Relaxed structures: F-43m GaAs(110) on I4/mmm Ba2ZnN2(001)

3 cells of GaAs(110) on 4 of Ba2ZnN2(001), with [001] along [1-10]; the film is strained by +3.8% and −2.2% in the plane and −0.8% along its normal. The learned potential PET-MAD placed the film on the substrate, for up to three pairs of terminations. DFT then relaxed up to 6 Å on each side of the interface, with the rest of the substrate held and the rest of the film rigid, and the same atoms of each slab alone.

The interface (36 As, 32 Ba, 36 Ga, 32 N and 16 Zn atoms), relaxed in r2SCAN+rVV10:
152
Lattice="4.1458 4.1458 0 -8.2916 8.2916 0 0 0 64" pbc="T T F"
Ba -4.135 4.144 7.513
Ba 0.011 4.144 7.513
Ba -8.281 8.29 7.513
Ba -4.135 8.29 7.513
N -2.063 2.071 7.9
N -6.208 6.216 7.9
N -2.063 6.216 7.9
N -6.208 10.362 7.9
Zn -2.07 2.073 9.706
Zn -6.216 6.219 9.706
Zn -2.07 6.219 9.706
Zn -6.216 10.364 9.706
N -2.077 2.079 11.523
N 2.069 2.079 11.523
N -6.223 6.224 11.523
N -2.077 6.224 11.523
Ba -0.003 4.145 11.664
Ba 4.143 4.145 11.664
Ba -4.149 8.291 11.664
Ba -0.003 8.291 11.664
Ba -2.073 2.073 14.098
Ba 2.073 2.073 14.098
Ba -6.219 6.219 14.098
Ba -2.073 6.219 14.098
N 0 0 14.279
N -4.146 4.146 14.279
N 0 4.146 14.279
N -4.146 8.291 14.279
Zn 0 0 16.103
Zn -4.146 4.146 16.103
Zn 0 4.146 16.103
Zn -4.146 8.291 16.103
N 0 0 17.928
N -4.146 4.146 17.928
N 0 4.146 17.928
N -4.146 8.291 17.928
Ba -2.073 2.073 18.109
Ba 2.073 2.073 18.109
Ba -6.219 6.219 18.109
Ba -2.073 6.219 18.109
Ba 0 0 20.555
Ba -4.146 4.146 20.555
Ba 0 4.146 20.555
Ba -4.146 8.292 20.555
N -2.073 2.073 20.736
N 2.073 2.073 20.736
N -6.219 6.219 20.736
N -2.073 6.219 20.736
Zn -2.073 2.073 22.56
Zn 2.073 2.073 22.56
Zn -6.219 6.219 22.56
Zn -2.073 6.219 22.56
N -2.073 2.073 24.385
N 2.073 2.073 24.385
N -6.219 6.219 24.385
N -2.073 6.219 24.385
Ba 0 0 24.566
Ba -4.146 4.146 24.566
Ba 0 4.146 24.566
Ba -4.146 8.291 24.566
Ba 2.04 6.209 27.04
Ba -2.1 10.351 27.032
Ba 2.042 2.063 27.056
Ba -2.101 6.212 27.073
N -8.202 8.296 27.12
N -4.066 8.294 27.143
N 0.066 4.146 27.154
N -4.061 4.153 27.15
Zn 4.003 4.113 28.928
Zn -0.16 4.106 28.968
Zn -4.304 8.251 28.953
Zn -0.128 8.263 28.965
N 3.581 4.036 30.666
N -0.541 4.054 30.722
N -4.734 8.218 30.692
N -0.561 8.162 30.704
Ba -2.263 10.288 31.132
Ba 1.91 2.021 31.231
Ba 1.898 6.117 31.183
Ba -2.146 6.177 31.359
As 2.951 3.503 34.204
As 0.148 6.247 34.246
As -2.608 8.968 34.258
Ga 2.353 5.672 35.026
Ga -0.377 8.469 34.964
Ga -3.16 11.195 34.995
Ga 2.039 2.589 36.333
As -0.409 2.888 36.44
Ga -0.741 5.319 36.366
As -3.174 5.66 36.44
Ga -3.527 8.089 36.38
As -5.956 8.431 36.431
Ga -1.454 1.849 38.425
As 3.024 3.571 38.379
Ga -4.225 4.612 38.423
As 0.266 6.335 38.381
Ga -6.99 7.386 38.421
As -2.503 9.105 38.383
Ga 2.012 2.56 40.38
As -0.413 2.898 40.381
Ga -0.752 5.324 40.38
As -3.177 5.662 40.381
Ga -3.516 8.087 40.38
As -5.941 8.426 40.381
Ga -1.443 1.869 42.362
As 3.042 3.589 42.362
Ga -4.207 4.633 42.362
As 0.278 6.353 42.362
Ga -6.971 7.396 42.362
As -2.486 9.117 42.362
Ga 2.012 2.56 44.343
As -0.413 2.898 44.343
Ga -0.752 5.324 44.343
As -3.177 5.662 44.343
Ga -3.516 8.087 44.343
As -5.941 8.426 44.343
Ga -1.443 1.869 46.324
As 3.042 3.589 46.324
Ga -4.207 4.633 46.324
As 0.278 6.353 46.324
Ga -6.971 7.396 46.324
As -2.486 9.117 46.324
Ga 2.012 2.56 48.305
As -0.413 2.898 48.305
Ga -0.752 5.324 48.305
As -3.177 5.662 48.305
Ga -3.516 8.087 48.305
As -5.941 8.426 48.305
Ga -1.443 1.869 50.286
As 3.042 3.589 50.286
Ga -4.207 4.633 50.286
As 0.278 6.353 50.286
Ga -6.971 7.396 50.286
As -2.486 9.117 50.286
Ga 2.005 2.548 52.25
Ga -0.759 5.312 52.25
Ga -3.523 8.076 52.25
As -0.428 2.879 52.28
As -3.192 5.643 52.28
As -5.956 8.407 52.28
As 3.053 3.593 54.232
As 0.289 6.357 54.232
As -2.475 9.121 54.232
Ga -1.429 1.874 54.328
Ga -4.193 4.638 54.328
Ga -6.957 7.402 54.328
Ga 1.726 2.271 55.767
Ga -1.038 5.035 55.767
Ga -3.801 7.799 55.767
As -0.525 2.783 56.444
As -3.289 5.547 56.444
As -6.052 8.311 56.444

The strained slab of F-43m GaAs(110) alone (36 As and 36 Ga atoms), relaxed in r2SCAN+rVV10:
72
Lattice="4.1458 4.1458 0 -8.2916 8.2916 0 0 0 35.84" pbc="T T F"
As 2.895 3.441 6.812
As 0.131 6.206 6.809
As -2.633 8.97 6.81
Ga 2.382 5.692 7.486
Ga -0.383 8.457 7.485
Ga -3.148 11.222 7.486
Ga 1.99 2.533 8.924
Ga -0.773 5.297 8.924
Ga -3.536 8.061 8.925
As -0.438 2.87 9.019
As -3.201 5.634 9.019
As -5.964 8.398 9.02
Ga -1.484 1.826 11.002
As 2.992 3.537 10.972
Ga -4.247 4.589 11.002
As 0.229 6.301 10.972
Ga -7.011 7.354 11.002
As -2.535 9.066 10.973
Ga 1.977 2.528 12.967
As -0.448 2.866 12.967
Ga -0.787 5.291 12.967
As -3.212 5.63 12.967
Ga -3.551 8.055 12.967
As -5.975 8.394 12.967
Ga -1.478 1.837 14.948
As 3.007 3.557 14.948
Ga -4.242 4.6 14.948
As 0.243 6.321 14.948
Ga -7.006 7.364 14.948
As -2.521 9.085 14.948
Ga 1.977 2.528 16.929
As -0.448 2.866 16.929
Ga -0.787 5.291 16.929
As -3.212 5.63 16.929
Ga -3.551 8.055 16.929
As -5.975 8.394 16.929
Ga -1.478 1.837 18.91
As 3.007 3.557 18.91
Ga -4.242 4.6 18.91
As 0.243 6.321 18.91
Ga -7.006 7.364 18.91
As -2.521 9.085 18.91
Ga 1.977 2.528 20.891
As -0.448 2.866 20.892
Ga -0.787 5.291 20.891
As -3.212 5.63 20.892
Ga -3.551 8.055 20.891
As -5.975 8.394 20.892
Ga -1.478 1.837 22.872
As 3.007 3.557 22.873
Ga -4.242 4.6 22.872
As 0.243 6.321 22.873
Ga -7.006 7.364 22.872
As -2.521 9.085 22.873
Ga 1.97 2.516 24.836
Ga -0.794 5.28 24.836
Ga -3.558 8.044 24.836
As -0.463 2.847 24.866
As -3.227 5.611 24.866
As -5.991 8.374 24.866
As 3.018 3.561 26.819
As 0.254 6.325 26.819
As -2.509 9.089 26.819
Ga -1.464 1.842 26.915
Ga -4.228 4.606 26.915
Ga -6.991 7.37 26.915
Ga 1.692 2.239 28.353
Ga -1.072 5.003 28.353
Ga -3.836 7.767 28.353
As -0.559 2.751 29.031
As -3.323 5.515 29.031
As -6.087 8.279 29.031
